Relaxed surfaces of CuGa2O4 (P4122)

Miller indices refer to the conventional cell with roughly a = 5.8 Å, c = 8.5 Å. A slab's termination, or an adsorbate's site, needn't be the most stable one. Unless it was free, the lattice is the bulk crystal's, which may come from another functional.

A (110) slab with NH3 added as an adsorbate (8 Cu, 16 Ga, 3 H, 1 N and 32 O atoms), relaxed in r2SCAN with the first 29 atoms held:
60
Lattice="8.1226 0 0 0 8.6841 0 0 0 22.2626" pbc="T T F"
O 3.257 1.817 6.226
Ga 2.709 3.495 6.469
O 4.468 4.109 6.567
O 1.229 4.443 6.726
O 7.384 6.099 6.744
Cu 1.108 6.517 6.654
O 3 6.731 6.749
O 6.988 2.297 6.792
Cu 7.257 4.219 6.789
O 1.108 8.599 6.781
Ga 5.134 2.045 6.95
Ga 3.013 8.635 6.94
O 4.923 0.174 7.017
Ga 0.033 1.094 7.73
Ga 4.067 5.553 7.706
Ga 7.144 6.558 8.561
O 5.272 6.44 8.705
O 1.097 2.329 8.777
O 4.943 2.331 8.83
O 7.225 4.423 8.821
O 7.124 8.545 8.833
O 3.009 0.134 8.872
O 2.942 4.331 8.858
Ga 1.012 4.386 8.942
Cu 5.029 8.678 8.91
Cu 3.017 2.205 8.985
O 0.915 6.373 9.031
Ga 6.146 3.304 9.861
Ga 1.977 7.646 9.901
O 7.169 2.028 10.728
Cu 5.146 6.463 10.745
Ga 7.111 0.016 10.823
O 0.906 0.117 10.918
O 0.944 4.22 10.918
Cu 3.109 4.326 10.852
O 5.16 4.478 10.929
O 3.129 6.611 10.921
O 7.101 6.643 10.922
O 5.214 8.426 10.86
Ga 0.928 2.217 11.112
O 2.806 2.246 11.212
Ga 8.096 5.474 11.992
O 3.217 4.491 12.791
Ga 2.914 6.346 12.771
Ga 5.09 8.249 12.806
O 6.797 0.215 12.909
Ga 5.2 4.517 12.862
O 0.672 1.795 12.989
Ga 3.406 2.021 12.952
O 1.114 6.669 13.004
Cu 0.836 8.584 12.952
Cu 6.94 2.241 13.107
O 7.064 4.385 13.068
O 3.436 0.179 13.276
O 5.108 2.675 13.334
O 4.738 6.463 13.311
H 1.556 2.456 14.479
N 2.551 2.569 14.697
H 2.761 3.54 14.89
H 2.83 1.976 15.468

A (110) slab (8 Cu, 16 Ga and 32 O atoms), relaxed in r2SCAN with the first 29 atoms held:
56
Lattice="8.1226 0 0 0 8.6841 0 0 0 22.2626" pbc="T T F"
O 3.257 1.817 6.226
Ga 2.709 3.495 6.469
O 4.468 4.109 6.567
O 1.229 4.443 6.726
O 7.384 6.099 6.744
Cu 1.108 6.517 6.654
O 3 6.731 6.749
O 6.988 2.297 6.792
Cu 7.257 4.219 6.789
O 1.108 8.599 6.781
Ga 5.134 2.045 6.95
Ga 3.013 8.635 6.94
O 4.923 0.174 7.017
Ga 0.033 1.094 7.73
Ga 4.067 5.553 7.706
Ga 7.144 6.558 8.561
O 5.272 6.44 8.705
O 1.097 2.329 8.777
O 4.943 2.331 8.83
O 7.225 4.423 8.821
O 7.124 8.545 8.833
O 3.009 0.134 8.872
O 2.942 4.331 8.858
Ga 1.012 4.386 8.942
Cu 5.029 8.678 8.91
Cu 3.017 2.205 8.985
O 0.915 6.373 9.031
Ga 6.146 3.304 9.861
Ga 1.977 7.646 9.901
O 7.167 2.032 10.738
Cu 3.129 4.331 10.814
Cu 5.144 6.47 10.76
Ga 7.102 0.014 10.873
O 0.907 0.115 10.93
O 0.933 4.235 10.918
O 5.189 4.485 10.949
O 3.113 6.563 10.925
O 7.097 6.658 10.936
O 5.188 8.429 10.871
Ga 0.918 2.237 11.088
O 2.812 2.274 11.073
Ga 8.1 5.495 11.997
Ga 3.426 2.163 12.799
O 3.237 4.339 12.796
Ga 2.888 6.203 12.773
Ga 5.029 8.326 12.827
O 6.775 0.256 12.901
Ga 5.252 4.51 12.882
Cu 1.059 8.642 12.943
O 0.835 1.845 12.98
O 1.146 6.673 13
Cu 7.026 2.243 13.147
O 7.097 4.398 13.091
O 3.399 0.376 13.284
O 5.133 2.675 13.334
O 4.666 6.489 13.286

A (110) slab (8 Cu, 16 Ga and 32 O atoms), relaxed in HSE06+D4 with the first 29 atoms held:
56
Lattice="8.1226 0 0 0 8.6841 0 0 0 22.2626" pbc="T T F"
O 3.257 1.817 6.226
Ga 2.709 3.495 6.469
O 4.468 4.109 6.567
O 1.229 4.443 6.726
O 7.384 6.099 6.744
Cu 1.108 6.517 6.654
O 3 6.731 6.749
O 6.988 2.297 6.792
Cu 7.257 4.219 6.789
O 1.108 8.599 6.781
Ga 5.134 2.045 6.95
Ga 3.013 8.635 6.94
O 4.923 0.174 7.017
Ga 0.033 1.094 7.73
Ga 4.067 5.553 7.706
Ga 7.144 6.558 8.561
O 5.272 6.44 8.705
O 1.097 2.329 8.777
O 4.943 2.331 8.83
O 7.225 4.423 8.821
O 7.124 8.545 8.833
O 3.009 0.134 8.872
O 2.942 4.331 8.858
Ga 1.012 4.386 8.942
Cu 5.029 8.678 8.91
Cu 3.017 2.205 8.985
O 0.915 6.373 9.031
Ga 6.146 3.304 9.861
Ga 1.977 7.646 9.901
O 7.169 2.035 10.725
Cu 5.147 6.466 10.737
Ga 7.107 0.009 10.847
Cu 3.128 4.344 10.798
O 0.909 0.118 10.911
O 0.929 4.239 10.902
O 5.189 4.488 10.927
O 3.115 6.552 10.898
O 7.099 6.661 10.918
O 5.195 8.426 10.854
O 2.809 2.303 11.048
Ga 0.917 2.241 11.057
Ga 8.099 5.502 11.967
Ga 2.895 6.21 12.742
Ga 3.429 2.164 12.758
O 3.249 4.358 12.776
Ga 5.251 4.508 12.845
Ga 5.038 8.342 12.785
O 6.781 0.261 12.866
O 0.845 1.852 12.942
Cu 1.046 8.652 12.908
O 1.156 6.686 12.957
Cu 7.031 2.243 13.101
O 7.09 4.407 13.05
O 3.41 0.386 13.239
O 4.675 6.507 13.225
O 5.132 2.673 13.278

A (110) slab with NH3 added as an adsorbate (8 Cu, 16 Ga, 3 H, 1 N and 32 O atoms), relaxed in HSE06+D4 with the first 29 atoms held:
60
Lattice="8.1226 0 0 0 8.6841 0 0 0 22.2626" pbc="T T F"
O 3.257 1.817 6.226
Ga 2.709 3.495 6.469
O 4.468 4.109 6.567
O 1.229 4.443 6.726
O 7.384 6.099 6.744
Cu 1.108 6.517 6.654
O 3 6.731 6.749
O 6.988 2.297 6.792
Cu 7.257 4.219 6.789
O 1.108 8.599 6.781
Ga 5.134 2.045 6.95
Ga 3.013 8.635 6.94
O 4.923 0.174 7.017
Ga 0.033 1.094 7.73
Ga 4.067 5.553 7.706
Ga 7.144 6.558 8.561
O 5.272 6.44 8.705
O 1.097 2.329 8.777
O 4.943 2.331 8.83
O 7.225 4.423 8.821
O 7.124 8.545 8.833
O 3.009 0.134 8.872
O 2.942 4.331 8.858
Ga 1.012 4.386 8.942
Cu 5.029 8.678 8.91
Cu 3.017 2.205 8.985
O 0.915 6.373 9.031
Ga 6.146 3.304 9.861
Ga 1.977 7.646 9.901
O 7.173 2.031 10.712
Cu 5.148 6.456 10.723
Ga 7.115 0.01 10.797
Cu 3.103 4.336 10.842
O 5.227 8.423 10.845
O 0.902 0.116 10.898
O 0.962 4.221 10.905
O 5.142 4.475 10.898
O 3.136 6.618 10.898
O 7.102 6.639 10.901
Ga 0.93 2.212 11.083
O 2.802 2.245 11.181
Ga 8.101 5.477 11.96
Ga 2.928 6.367 12.74
O 3.229 4.524 12.774
Ga 5.197 4.512 12.822
Ga 5.11 8.248 12.77
O 6.806 0.211 12.881
Ga 3.425 1.987 12.896
Cu 0.81 8.582 12.92
O 0.674 1.791 12.954
O 7.057 4.384 13.01
O 1.123 6.678 12.961
Cu 6.944 2.236 13.055
O 3.45 0.158 13.227
O 4.764 6.468 13.244
O 5.11 2.665 13.26
H 1.551 2.418 14.355
N 2.535 2.6 14.589
H 2.694 3.595 14.67
H 2.833 2.107 15.418
